Relaxed structures from a DFT study of an adatom of Hf on free-standing monolayer 2H-MoSe2

They can include metastable forms and reference structures, such as a clean host or a free molecule. Learned potentials proposed many of the starting structures, and made any amorphous part.

A slab (HfMo36Se72, charge -1, net moment 1 μB), relaxed in HSE06:
109
Lattice="19.6876 0 0 -9.8438 17.05 0 0 0 19" pbc="T T F"
Se 6.544 1.885 7.329
Se 9.857 1.897 7.339
Se 4.905 4.724 7.329
Se 8.205 4.737 7.332
Se 1.621 4.798 7.346
Se 3.283 7.61 7.321
Se 6.572 7.588 7.339
Se -1.643 10.418 7.348
Se 1.651 10.438 7.336
Se 0.022 13.261 7.336
Se -4.877 16.054 7.346
Se -1.612 16.088 7.322
Se 3.212 1.854 7.429
Se 13.157 1.901 7.423
Se 11.494 4.736 7.37
Se 14.769 4.71 7.435
Se -3.296 7.572 7.386
Se -0.018 7.59 7.358
Se 9.849 7.586 7.37
Se 13.118 7.574 7.39
Se -4.934 10.409 7.386
Se 4.942 10.45 7.357
Se 8.225 10.443 7.422
Se 11.464 10.435 7.435
Se -3.279 13.239 7.359
Se 3.33 13.289 7.396
Se 1.677 16.104 7.357
Se -0.079 2.013 7.482
Se -1.678 4.736 7.454
Se -6.581 13.229 7.454
Se 6.63 13.325 7.532
Se -8.139 15.975 7.482
Se 5.011 16.129 7.532
Se 16.423 1.835 7.589
Se 9.8 13.304 7.588
Se 8.433 16.235 7.972
Mo 4.917 2.838 8.989
Mo 8.194 2.835 8.974
Mo 11.469 2.845 9.022
Mo 0 5.737 9.044
Mo 3.289 5.732 8.979
Mo 6.552 5.679 8.974
Mo 9.835 5.678 9.002
Mo 13.111 5.686 9.045
Mo -1.644 8.545 9.015
Mo 1.641 8.548 8.985
Mo 4.92 8.534 8.982
Mo 8.198 8.51 9.022
Mo 11.48 8.511 9.045
Mo 14.764 8.524 9.037
Mo -3.266 11.354 9.015
Mo 0.006 11.37 8.989
Mo 3.279 11.367 9.009
Mo -4.875 14.181 9.044
Mo -1.62 14.197 8.985
Mo 1.64 14.206 9.009
Mo -3.235 17.032 8.979
Mo 0.008 17.043 8.982
Mo 13.088 0 9.067
Mo 14.74 2.854 9.133
Mo 1.6 2.998 9.057
Mo -3.301 5.721 9.077
Mo -6.539 11.33 9.077
Mo 6.545 11.334 9.067
Mo 9.842 11.338 9.133
Mo 4.901 14.196 9.134
Mo -6.447 16.936 9.058
Mo 0.574 0.332 9.181
Mo 17.981 2.937 9.191
Mo 11.534 14.102 9.19
Mo 16.328 0.01 9.327
Mo 8.173 14.134 9.327
Se 3.279 1.893 10.634
Se 6.561 1.89 10.623
Se 9.811 1.887 10.637
Se 4.917 4.737 10.623
Se 8.18 4.723 10.627
Se 3.288 7.608 10.633
Se 6.54 7.553 10.637
Se 1.634 10.422 10.645
Se -0.001 13.253 10.645
Se -1.611 16.093 10.633
Se 13.052 1.901 10.721
Se 11.451 4.735 10.671
Se 14.731 4.784 10.733
Se 1.69 4.874 10.693
Se 9.827 7.549 10.671
Se -3.279 7.625 10.696
Se 0.012 7.637 10.666
Se 13.12 7.575 10.691
Se -4.879 10.397 10.696
Se -1.619 10.432 10.659
Se 4.883 10.376 10.67
Se 8.172 10.352 10.721
Se 11.509 10.365 10.733
Se -3.224 13.242 10.666
Se 3.218 13.224 10.7
Se -4.777 16.076 10.693
Se 1.584 16.09 10.67
Se -1.657 4.883 10.759
Se 6.442 13.099 10.81
Se -6.444 13.174 10.759
Se 4.722 16.079 10.81
Se 16.338 1.976 10.863
Se 0.024 2.272 10.935
Se 9.881 13.16 10.863
Se -7.864 15.934 10.934
Se 7.574 15.739 11.355
Hf 9.649 16.937 11.679

A slab (HfMo36Se72, charge -1, net moment 1 μB), relaxed in HSE06:
109
Lattice="19.6876 0 0 -9.8438 17.05 0 0 0 19" pbc="T T F"
Se 3.313 1.912 7.249
Se 6.584 1.9 7.251
Se 9.878 1.902 7.277
Se 1.63 4.744 7.298
Se 11.513 4.742 7.313
Se 4.938 4.751 7.251
Se 8.233 4.753 7.262
Se -3.29 7.561 7.337
Se -0.018 7.565 7.3
Se 3.28 7.599 7.251
Se 6.586 7.603 7.276
Se 9.864 7.599 7.313
Se 13.129 7.579 7.337
Se -4.941 10.42 7.337
Se -1.656 10.41 7.298
Se 1.636 10.424 7.28
Se 4.93 10.439 7.296
Se -3.301 13.251 7.301
Se 0.002 13.255 7.28
Se 3.306 13.275 7.331
Se -4.921 16.089 7.298
Se -1.623 16.091 7.252
Se 1.662 16.1 7.296
Se -0.028 1.934 7.409
Se 13.171 1.901 7.361
Se -1.66 4.699 7.391
Se 14.784 4.703 7.379
Se 8.232 10.455 7.361
Se 11.465 10.451 7.379
Se -6.604 13.263 7.39
Se -8.185 16.06 7.411
Se 16.439 1.817 7.525
Se 6.604 13.305 7.463
Se 9.793 13.327 7.524
Se 4.982 16.116 7.464
Se 8.304 16.16 7.791
Mo 6.604 0.004 8.9
Mo 3.331 0.083 8.933
Mo 1.738 2.842 8.932
Mo 4.947 2.856 8.907
Mo 8.219 2.853 8.904
Mo 3.306 5.717 8.9
Mo 6.58 5.691 8.904
Mo 9.853 5.688 8.943
Mo 1.641 8.526 8.924
Mo 4.916 8.523 8.919
Mo -0.007 11.362 8.933
Mo 3.265 11.356 8.948
Mo -1.639 14.208 8.924
Mo 1.624 14.2 8.948
Mo -0.005 17.045 8.919
Mo 13.077 -0.001 9.002
Mo 11.487 2.847 8.963
Mo -3.285 5.696 9.02
Mo -0.003 5.7 8.978
Mo 13.127 5.687 8.99
Mo -4.919 8.526 8.986
Mo -1.639 8.53 8.962
Mo 8.21 8.524 8.962
Mo 11.489 8.524 8.99
Mo 6.538 11.325 9.001
Mo -6.553 11.357 9.019
Mo -3.276 11.366 8.962
Mo -4.91 14.198 8.978
Mo 14.762 2.842 9.072
Mo -1.655 2.887 9.121
Mo 9.842 11.362 9.071
Mo -8.172 14.171 9.12
Mo 4.876 14.182 9.068
Mo 0.299 0.176 9.156
Mo 8.142 14.135 9.255
Mo 6.47 17.032 9.255
Se 6.587 1.903 10.547
Se 4.942 4.753 10.547
Se 3.363 1.941 10.632
Se 9.823 1.892 10.573
Se 8.199 4.733 10.566
Se 11.466 4.738 10.613
Se 1.711 4.766 10.566
Se -3.271 7.609 10.639
Se 0.021 7.601 10.605
Se 3.285 7.579 10.568
Se 6.55 7.561 10.572
Se 9.837 7.56 10.613
Se 13.128 7.579 10.638
Se -4.89 10.412 10.639
Se -1.629 10.426 10.605
Se 1.624 10.405 10.583
Se 4.875 10.364 10.606
Se 3.199 13.213 10.639
Se -3.251 13.267 10.605
Se -0.021 13.253 10.583
Se -4.861 16.148 10.566
Se -1.638 16.105 10.569
Se 1.569 16.089 10.606
Se 13.068 1.897 10.661
Se -1.631 4.832 10.691
Se 14.748 4.77 10.676
Se 8.177 10.368 10.661
Se 11.505 10.387 10.675
Se 6.422 13.088 10.741
Se -6.476 13.221 10.691
Se 4.702 16.067 10.741
Se 16.378 1.947 10.794
Se 9.875 13.208 10.793
Se 0.058 2.153 10.866
Se -7.951 16.025 10.862
Se 7.507 15.7 11.329
Hf 9.562 16.888 11.751

A slab (HfMo36Se72, charge -1, net moment 5 μB), relaxed in HSE06:
109
Lattice="19.6876 0 0 -9.8438 17.05 0 0 0 19" pbc="T T F"
Se 3.281 1.893 7.039
Se 6.557 1.893 7.025
Se 9.844 1.892 7.016
Se 13.131 1.893 7.024
Se 16.407 1.894 7.039
Se -1.639 4.732 7.034
Se 1.64 4.732 7.034
Se 4.918 4.732 7.024
Se 8.202 4.735 7.015
Se 11.486 4.735 7.014
Se 14.77 4.732 7.024
Se -3.278 7.579 7.018
Se 0 7.57 7.027
Se 3.279 7.579 7.018
Se 6.561 7.579 7.016
Se 9.844 7.579 7.014
Se 13.127 7.579 7.016
Se -4.919 10.421 7.018
Se -1.64 10.42 7.019
Se 1.64 10.42 7.019
Se 4.92 10.421 7.018
Se 8.205 10.424 7.024
Se 11.483 10.425 7.024
Se -6.565 13.264 7.034
Se -3.287 13.265 7.027
Se 0 13.26 7.019
Se 3.288 13.265 7.027
Se 6.566 13.264 7.034
Se 9.845 13.261 7.039
Se -4.926 16.104 7.034
Se -1.641 16.099 7.018
Se 1.641 16.099 7.018
Se 4.927 16.104 7.034
Se 0 1.886 7.087
Se -8.21 16.106 7.087
Se 8.21 16.106 7.087
Mo 0 -0.001 8.709
Mo 3.309 0.02 8.699
Mo 16.379 0.021 8.699
Mo 4.926 2.844 8.683
Mo 8.206 2.842 8.666
Mo 11.483 2.842 8.665
Mo 14.762 2.844 8.682
Mo 1.673 2.855 8.699
Mo 18.015 2.855 8.699
Mo -3.284 5.694 8.673
Mo 0 5.684 8.686
Mo 3.285 5.693 8.673
Mo 6.564 5.685 8.666
Mo 9.844 5.683 8.662
Mo 13.124 5.685 8.665
Mo -4.919 8.526 8.666
Mo -1.64 8.528 8.67
Mo 1.641 8.528 8.67
Mo 4.92 8.526 8.666
Mo 8.203 8.523 8.666
Mo 11.485 8.523 8.666
Mo -6.555 11.359 8.673
Mo -3.278 11.365 8.67
Mo 0 11.367 8.669
Mo 3.278 11.365 8.67
Mo 6.555 11.359 8.673
Mo 9.844 11.362 8.683
Mo -4.921 14.208 8.686
Mo -1.637 14.206 8.67
Mo 1.638 14.206 8.67
Mo 4.921 14.208 8.685
Mo 8.208 14.174 8.699
Mo 11.481 14.174 8.699
Mo -3.27 17.047 8.673
Mo 0.001 17.047 8.666
Mo 3.271 17.047 8.673
Se 6.573 1.895 10.322
Se 9.844 1.894 10.314
Se 13.115 1.895 10.322
Se 4.928 4.744 10.322
Se 8.205 4.737 10.313
Se 11.483 4.737 10.313
Se 14.76 4.745 10.322
Se -1.655 4.76 10.337
Se 1.656 4.76 10.337
Se -3.282 7.586 10.321
Se 0 7.585 10.323
Se 3.283 7.586 10.321
Se 6.562 7.578 10.314
Se 9.844 7.575 10.313
Se 13.126 7.578 10.314
Se -4.915 10.414 10.321
Se -1.638 10.42 10.32
Se 1.639 10.42 10.32
Se 4.916 10.414 10.321
Se 8.199 10.409 10.322
Se 11.489 10.41 10.322
Se -6.549 13.236 10.337
Se 6.549 13.236 10.337
Se -3.275 13.257 10.324
Se 0 13.258 10.32
Se 3.275 13.257 10.323
Se -4.893 16.103 10.338
Se -1.632 16.1 10.321
Se 1.634 16.099 10.321
Se 4.894 16.103 10.337
Se 3.298 1.903 10.356
Se 16.39 1.904 10.356
Se 9.844 13.242 10.356
Se 0 2.017 10.488
Se -8.098 16.042 10.486
Se 8.1 16.042 10.483
Hf 0.001 0.001 11.986

A slab (HfMo36Se72, charge -1, net moment 3 μB), relaxed in HSE06:
109
Lattice="19.6876 0 0 -9.8438 17.05 0 0 0 19" pbc="T T F"
Se 6.559 1.877 7.143
Se 9.853 1.878 7.147
Se 4.915 4.731 7.128
Se 8.207 4.727 7.116
Se 11.499 4.727 7.143
Se 3.268 7.586 7.14
Se 6.56 7.581 7.116
Se 9.854 7.579 7.121
Se 4.915 10.434 7.143
Se 8.206 10.429 7.139
Se 3.267 1.878 7.195
Se 13.147 1.877 7.21
Se 1.622 4.741 7.194
Se 14.789 4.73 7.212
Se -3.269 7.555 7.199
Se -0.015 7.556 7.193
Se 13.144 7.58 7.154
Se -4.916 10.423 7.171
Se -1.642 10.413 7.18
Se 1.635 10.426 7.164
Se 11.497 10.429 7.154
Se -6.582 13.281 7.196
Se -3.291 13.265 7.18
Se 0.007 13.266 7.177
Se 3.302 13.287 7.197
Se 6.566 13.286 7.21
Se 9.848 13.274 7.208
Se -4.957 16.101 7.189
Se -1.643 16.095 7.165
Se 1.669 16.104 7.196
Se -0.008 1.909 7.323
Se -1.646 4.648 7.333
Se -8.312 16.149 7.343
Se 5.003 16.149 7.331
Se 16.449 1.876 7.397
Se 8.208 16.134 7.388
Mo 4.942 2.849 8.799
Mo 8.204 2.839 8.778
Mo 11.467 2.844 8.811
Mo 3.303 5.702 8.797
Mo 6.568 5.683 8.763
Mo 9.841 5.683 8.769
Mo 13.111 5.696 8.813
Mo -4.918 8.532 8.824
Mo -1.639 8.529 8.843
Mo 1.64 8.531 8.812
Mo 4.923 8.527 8.776
Mo 8.205 8.517 8.768
Mo 11.487 8.523 8.786
Mo 6.56 11.344 8.806
Mo 9.848 11.342 8.814
Mo -6.555 11.367 8.823
Mo -3.281 11.368 8.825
Mo 0 11.369 8.821
Mo 3.28 11.366 8.814
Mo -4.925 14.209 8.841
Mo -1.641 14.208 8.821
Mo 1.639 14.207 8.841
Mo -3.284 17.044 8.813
Mo -0.005 17.045 8.816
Mo 3.297 0.006 8.877
Mo 13.102 0.001 8.892
Mo 1.703 2.883 8.867
Mo 14.698 2.883 8.893
Mo 0.021 5.701 8.881
Mo 16.385 5.706 8.893
Mo 8.218 14.123 8.892
Mo 4.922 14.188 8.89
Mo 11.48 14.164 8.889
Mo 19.606 0.121 9.036
Mo 16.451 0.006 9.064
Mo -1.58 2.773 9.052
Se 6.581 1.904 10.443
Se 9.819 1.903 10.449
Se 8.201 4.741 10.416
Se 4.952 4.753 10.434
Se 11.453 4.751 10.445
Se 3.304 7.593 10.443
Se 6.568 7.571 10.414
Se 9.836 7.57 10.421
Se 4.92 10.393 10.447
Se 8.201 10.378 10.445
Se 3.366 1.914 10.499
Se 13.037 1.912 10.518
Se 1.713 4.805 10.501
Se 14.702 4.803 10.519
Se -3.289 7.617 10.509
Se 0.017 7.611 10.498
Se 13.106 7.592 10.455
Se -4.921 10.421 10.474
Se -1.638 10.431 10.479
Se 1.644 10.419 10.465
Se 11.489 10.391 10.455
Se -6.539 13.236 10.508
Se 3.259 13.231 10.499
Se 6.542 13.168 10.513
Se 9.871 13.165 10.524
Se -3.275 13.26 10.477
Se -0.009 13.257 10.477
Se -8.186 16.093 10.539
Se -4.896 16.099 10.497
Se -1.646 16.105 10.466
Se 1.599 16.093 10.503
Se -1.633 4.794 10.562
Se 4.861 16.067 10.576
Se 16.158 2.038 10.843
Se 0.263 2.074 10.849
Se 8.156 15.778 10.864
Hf 18.059 0.937 11.884

A slab (HfMo36Se72, charge -2, net moment 2 μB), relaxed in r2SCAN+rVV10:
109
Lattice="19.822 0 0 -9.911 17.1663 0 0 0 19" pbc="T T F"
Se 4.945 4.761 7.14
Se 8.26 4.76 7.124
Se 11.574 4.762 7.14
Se 6.601 7.633 7.124
Se 9.919 7.633 7.124
Se 8.26 10.502 7.14
Se 3.283 1.896 7.206
Se 6.601 1.89 7.152
Se 9.919 1.89 7.153
Se 13.237 1.896 7.207
Se 1.632 4.756 7.206
Se 14.887 4.756 7.207
Se -3.288 7.603 7.192
Se -0.015 7.603 7.191
Se 3.286 7.632 7.152
Se 13.234 7.632 7.153
Se -4.948 10.494 7.17
Se -1.651 10.482 7.181
Se 1.645 10.495 7.17
Se 4.944 10.505 7.152
Se 11.575 10.505 7.152
Se -6.622 13.377 7.191
Se -3.31 13.355 7.181
Se 0.008 13.356 7.181
Se 3.32 13.377 7.191
Se 6.609 13.375 7.205
Se 9.911 13.374 7.205
Se -4.985 16.212 7.191
Se -1.651 16.204 7.17
Se 1.683 16.213 7.192
Se -0.007 1.905 7.311
Se 16.527 1.904 7.315
Se -1.652 4.647 7.338
Se 8.259 16.221 7.314
Se -8.364 16.272 7.336
Se 5.061 16.273 7.338
Mo 4.972 2.867 8.816
Mo 8.26 2.858 8.791
Mo 11.547 2.867 8.817
Mo 3.318 5.733 8.816
Mo 6.611 5.723 8.779
Mo 9.908 5.724 8.779
Mo 13.201 5.733 8.817
Mo -4.947 8.588 8.827
Mo -1.651 8.582 8.848
Mo 1.644 8.588 8.826
Mo 4.954 8.584 8.791
Mo 8.26 8.578 8.779
Mo 11.565 8.584 8.791
Mo -6.599 11.449 8.826
Mo -3.302 11.445 8.832
Mo -0.001 11.445 8.832
Mo 3.296 11.448 8.826
Mo 6.606 11.426 8.816
Mo 9.914 11.426 8.816
Mo -4.956 14.306 8.848
Mo -1.651 14.303 8.832
Mo 1.654 14.306 8.848
Mo -3.304 17.157 8.826
Mo 0.001 17.157 8.827
Mo 3.33 0.014 8.884
Mo 13.19 0.015 8.886
Mo 1.708 2.894 8.895
Mo 14.811 2.895 8.896
Mo 0.027 5.737 8.885
Mo 16.491 5.737 8.886
Mo 8.261 14.237 8.895
Mo 4.957 14.274 8.885
Mo 11.562 14.273 8.885
Mo 16.672 0.088 9.015
Mo 19.67 0.091 9.013
Mo 18.174 2.684 9.016
Se 8.259 4.774 10.436
Se 6.613 7.626 10.436
Se 9.906 7.626 10.436
Se 3.386 1.922 10.524
Se 6.627 1.913 10.464
Se 9.892 1.914 10.465
Se 13.133 1.923 10.525
Se -1.651 4.758 10.53
Se 1.708 4.832 10.525
Se 4.984 4.784 10.46
Se 11.535 4.784 10.461
Se 14.811 4.832 10.526
Se 3.32 7.643 10.464
Se 13.2 7.643 10.465
Se -3.309 7.655 10.517
Se 0.007 7.654 10.517
Se -4.955 10.491 10.484
Se -1.651 10.497 10.493
Se 1.652 10.49 10.484
Se 4.952 10.47 10.464
Se 8.26 10.457 10.46
Se 11.568 10.47 10.464
Se -6.588 13.334 10.516
Se -3.297 13.348 10.493
Se -0.005 13.348 10.493
Se 3.286 13.334 10.517
Se 6.582 13.271 10.524
Se 9.939 13.271 10.525
Se -8.269 16.218 10.528
Se -4.931 16.205 10.516
Se -1.652 16.212 10.484
Se 1.628 16.205 10.517
Se 4.967 16.217 10.53
Se 0.271 2.065 10.904
Se 16.243 2.066 10.913
Se 8.259 15.898 10.902
Hf 18.169 0.953 11.876

A slab (HfMo36Se72, charge -2, net moment 4 μB), relaxed in r2SCAN+rVV10:
109
Lattice="19.822 0 0 -9.911 17.1663 0 0 0 19" pbc="T T F"
Se 6.602 1.889 7.147
Se 9.912 1.888 7.149
Se 4.946 4.76 7.133
Se 8.26 4.76 7.119
Se 11.574 4.763 7.146
Se 3.288 7.632 7.144
Se 6.602 7.633 7.117
Se 9.919 7.633 7.119
Se 13.232 7.64 7.15
Se 4.947 10.504 7.145
Se 8.262 10.502 7.136
Se 11.577 10.504 7.149
Se 3.291 1.89 7.201
Se 13.218 1.889 7.196
Se 1.632 4.765 7.194
Se 14.882 4.778 7.194
Se -3.29 7.609 7.197
Se -0.015 7.599 7.194
Se -4.947 10.497 7.168
Se -1.65 10.484 7.178
Se 1.646 10.495 7.165
Se -6.619 13.374 7.189
Se -3.309 13.355 7.178
Se 0.008 13.354 7.178
Se 3.325 13.381 7.197
Se 6.605 13.373 7.199
Se 9.92 13.367 7.203
Se -4.984 16.21 7.188
Se -1.653 16.202 7.167
Se 1.679 16.212 7.198
Se 0.004 1.901 7.316
Se -1.661 4.666 7.335
Se 8.273 16.224 7.346
Se -8.353 16.261 7.335
Se 5.041 16.269 7.335
Se 16.542 1.895 7.413
Mo 4.975 2.867 8.809
Mo 8.256 2.86 8.787
Mo 11.541 2.857 8.815
Mo 3.318 5.732 8.809
Mo 6.611 5.723 8.772
Mo 9.904 5.726 8.775
Mo 13.207 5.745 8.816
Mo -4.948 8.594 8.826
Mo -1.65 8.588 8.846
Mo 1.65 8.585 8.819
Mo 4.955 8.584 8.784
Mo 8.26 8.578 8.773
Mo 11.563 8.586 8.788
Mo -6.598 11.449 8.824
Mo -3.299 11.446 8.829
Mo 0 11.445 8.828
Mo 3.302 11.445 8.821
Mo 6.607 11.427 8.811
Mo 9.918 11.423 8.812
Mo -4.954 14.304 8.845
Mo -1.651 14.301 8.829
Mo 1.649 14.302 8.847
Mo -3.306 17.157 8.822
Mo -0.006 17.156 8.825
Mo 3.33 0.003 8.886
Mo 13.18 0.019 8.895
Mo 1.71 2.904 8.874
Mo 14.74 2.94 8.888
Mo 0.023 5.728 8.887
Mo 16.481 5.745 8.893
Mo 8.261 14.223 8.882
Mo 4.965 14.281 8.892
Mo 11.572 14.27 8.889
Mo 19.727 0.086 9.03
Mo -1.567 2.762 9.055
Mo 6.714 17.154 9.063
Se 8.257 4.776 10.431
Se 6.612 7.625 10.428
Se 9.904 7.626 10.432
Se 3.385 1.926 10.51
Se 6.625 1.914 10.459
Se 9.882 1.913 10.462
Se 13.115 1.927 10.537
Se 1.715 4.829 10.522
Se 4.985 4.783 10.451
Se 11.531 4.787 10.451
Se 14.8 4.85 10.538
Se 3.323 7.641 10.457
Se -3.311 7.668 10.516
Se 0.013 7.654 10.508
Se 13.196 7.652 10.463
Se -4.954 10.494 10.483
Se -1.648 10.5 10.491
Se 1.655 10.488 10.477
Se 4.955 10.467 10.458
Se 8.261 10.455 10.453
Se 11.568 10.469 10.462
Se -6.58 13.329 10.516
Se -3.296 13.348 10.49
Se -0.007 13.344 10.491
Se 3.289 13.327 10.51
Se 6.59 13.265 10.526
Se 9.939 13.266 10.518
Se -8.241 16.201 10.545
Se -4.926 16.203 10.513
Se -1.656 16.211 10.481
Se 1.614 16.201 10.515
Se -1.653 4.807 10.565
Se 4.914 16.192 10.573
Se 16.28 2.049 10.756
Se 0.256 2.058 10.881
Se 8.251 15.908 10.884
Hf 18.145 0.961 11.883

A slab (HfMo36Se72, charge -2, net moment 2 μB), relaxed in r2SCAN+rVV10:
109
Lattice="19.822 0 0 -9.911 17.1663 0 0 0 19" pbc="T T F"
Se 6.59 1.898 7.31
Se 9.924 1.91 7.322
Se 1.636 4.817 7.329
Se 4.939 4.757 7.311
Se 8.261 4.769 7.313
Se -0.018 7.636 7.34
Se 6.617 7.639 7.323
Se 3.304 7.657 7.302
Se -1.657 10.486 7.328
Se 1.661 10.506 7.318
Se 4.974 10.521 7.339
Se -3.305 13.331 7.339
Se 0.02 13.35 7.317
Se -4.918 16.172 7.327
Se -1.626 16.198 7.301
Se 1.688 16.212 7.338
Se 3.24 1.87 7.405
Se 13.245 1.91 7.401
Se 14.869 4.741 7.412
Se -1.69 4.764 7.43
Se 11.572 4.768 7.351
Se -3.319 7.62 7.366
Se 9.915 7.638 7.351
Se 13.206 7.624 7.371
Se -4.971 10.481 7.365
Se 8.277 10.516 7.402
Se 11.541 10.507 7.413
Se -6.629 13.32 7.43
Se 3.35 13.377 7.38
Se -0.079 2.015 7.456
Se 6.671 13.414 7.512
Se -8.202 16.089 7.454
Se 5.042 16.236 7.511
Se 16.534 1.844 7.566
Se 9.865 13.397 7.567
Se 8.486 16.343 7.952
Mo 4.955 2.86 8.976
Mo 8.248 2.855 8.961
Mo 11.551 2.864 9.008
Mo 1.6 3.001 9.044
Mo 6.597 5.715 8.962
Mo 9.903 5.717 8.989
Mo 13.202 5.721 9.03
Mo 0.001 5.762 9.028
Mo 3.311 5.767 8.966
Mo -4.957 8.582 9.021
Mo -1.658 8.599 8.999
Mo 1.654 8.603 8.971
Mo 4.95 8.592 8.969
Mo 8.256 8.572 9.009
Mo 11.556 8.573 9.03
Mo -3.292 11.429 8.999
Mo 0.003 11.445 8.974
Mo 3.3 11.439 8.997
Mo -4.918 14.285 9.027
Mo -1.632 14.296 8.97
Mo 1.646 14.304 8.996
Mo -6.509 17.05 9.043
Mo -3.259 17.149 8.965
Mo 0.006 17.156 8.968
Mo 13.177 0 9.054
Mo 14.837 2.873 9.114
Mo 16.498 5.754 9.061
Mo 6.589 11.411 9.055
Mo 9.908 11.413 9.115
Mo 13.233 11.409 9.061
Mo 4.937 14.294 9.122
Mo 0.572 0.327 9.165
Mo 18.113 2.952 9.17
Mo -8.206 14.211 9.169
Mo 16.443 0 9.308
Mo 8.221 14.241 9.309
Se 3.301 1.904 10.63
Se 6.606 1.902 10.616
Se 9.88 1.9 10.628
Se 4.951 4.769 10.617
Se 8.237 4.755 10.62
Se 6.586 7.605 10.629
Se 3.308 7.656 10.626
Se -1.634 10.5 10.649
Se 1.642 10.49 10.636
Se -0.005 13.342 10.635
Se -1.625 16.202 10.625
Se 13.144 1.914 10.713
Se 11.531 4.767 10.663
Se 14.832 4.812 10.724
Se -1.668 4.908 10.749
Se 1.7 4.894 10.682
Se 9.895 7.602 10.663
Se 13.209 7.626 10.68
Se -3.302 7.672 10.685
Se 0.011 7.681 10.654
Se 4.916 10.447 10.664
Se 8.231 10.426 10.714
Se 11.584 10.439 10.724
Se -4.917 10.469 10.685
Se -6.493 13.267 10.748
Se -3.252 13.334 10.653
Se 3.239 13.314 10.691
Se -4.82 16.19 10.681
Se 1.595 16.199 10.663
Se 16.456 1.982 10.849
Se 6.488 13.193 10.803
Se 9.946 13.262 10.849
Se 4.758 16.189 10.802
Se 0.012 2.266 10.935
Se -7.936 16.043 10.935
Se 7.649 15.862 11.345
Hf 9.724 17.054 11.699

A slab (HfMo36Se72, charge -2, net moment 6 μB), relaxed in r2SCAN+rVV10:
109
Lattice="19.822 0 0 -9.911 17.1663 0 0 0 19" pbc="T T F"
Se 8.258 4.759 7.128
Se 6.599 7.632 7.128
Se 9.917 7.632 7.125
Se 3.297 1.889 7.212
Se 6.602 1.888 7.157
Se 9.909 1.888 7.157
Se 13.206 1.886 7.194
Se 1.633 4.772 7.211
Se 4.943 4.76 7.151
Se 11.571 4.761 7.152
Se 14.882 4.788 7.204
Se -3.288 7.614 7.207
Se -0.014 7.605 7.211
Se 3.285 7.633 7.157
Se 13.232 7.641 7.155
Se -4.942 10.498 7.177
Se -1.648 10.487 7.19
Se 1.644 10.496 7.179
Se 4.938 10.498 7.157
Se 8.257 10.5 7.152
Se 11.582 10.498 7.155
Se -6.612 13.372 7.207
Se -3.304 13.356 7.191
Se 0.008 13.356 7.19
Se 3.322 13.379 7.214
Se 6.585 13.353 7.194
Se 9.936 13.354 7.204
Se -4.984 16.212 7.212
Se -1.651 16.203 7.179
Se 1.686 16.214 7.214
Se -1.658 4.693 7.343
Se -8.327 16.244 7.344
Se -0.004 1.906 7.367
Se 16.541 1.928 7.419
Se 8.289 16.221 7.421
Se 5.049 16.266 7.351
Mo 4.977 2.861 8.824
Mo 8.255 2.858 8.797
Mo 11.538 2.855 8.823
Mo 3.315 5.74 8.824
Mo 6.611 5.724 8.783
Mo 9.904 5.726 8.782
Mo 13.201 5.748 8.82
Mo -4.947 8.593 8.833
Mo 1.65 8.588 8.834
Mo 4.951 8.58 8.796
Mo 8.26 8.573 8.782
Mo 11.561 8.581 8.794
Mo -6.594 11.445 8.833
Mo -3.295 11.448 8.841
Mo -0.001 11.449 8.842
Mo 3.298 11.443 8.835
Mo 6.59 11.425 8.823
Mo 9.927 11.418 8.82
Mo -1.647 14.302 8.842
Mo -3.3 17.162 8.835
Mo -0.003 17.161 8.835
Mo 3.327 0.009 8.908
Mo 13.192 0.028 8.906
Mo 1.731 2.907 8.886
Mo 14.72 2.933 8.886
Mo 0.02 5.738 8.908
Mo 16.487 5.756 8.907
Mo -1.653 8.593 8.86
Mo 8.248 14.139 8.886
Mo -4.947 14.299 8.86
Mo 1.646 14.301 8.86
Mo 4.968 14.27 8.906
Mo 11.576 14.26 8.907
Mo 16.594 0.045 9.08
Mo 0 0.074 9.083
Mo -1.59 2.823 9.083
Se 8.259 4.775 10.439
Se 6.614 7.624 10.438
Se 9.904 7.625 10.439
Se 3.392 1.932 10.534
Se 6.63 1.915 10.473
Se 9.882 1.916 10.472
Se 1.718 4.832 10.534
Se 4.986 4.785 10.46
Se 11.53 4.787 10.456
Se 14.792 4.852 10.537
Se 3.322 7.644 10.473
Se -3.315 7.675 10.526
Se 0.013 7.666 10.523
Se 13.194 7.651 10.469
Se -4.951 10.492 10.491
Se -1.648 10.504 10.504
Se 1.653 10.491 10.492
Se 4.949 10.46 10.472
Se 8.259 10.451 10.456
Se 11.572 10.46 10.469
Se 9.947 13.243 10.537
Se -6.572 13.318 10.527
Se -3.289 13.347 10.504
Se -0.007 13.347 10.506
Se 3.284 13.327 10.521
Se -4.917 16.205 10.523
Se -1.651 16.213 10.492
Se 1.622 16.207 10.521
Se 13.109 1.93 10.551
Se -1.656 4.848 10.598
Se 6.574 13.247 10.551
Se -8.192 16.168 10.599
Se 4.919 16.191 10.588
Se 16.293 2.089 10.75
Se 8.304 15.924 10.745
Se 0.234 2.043 10.845
Hf 18.127 0.926 11.875
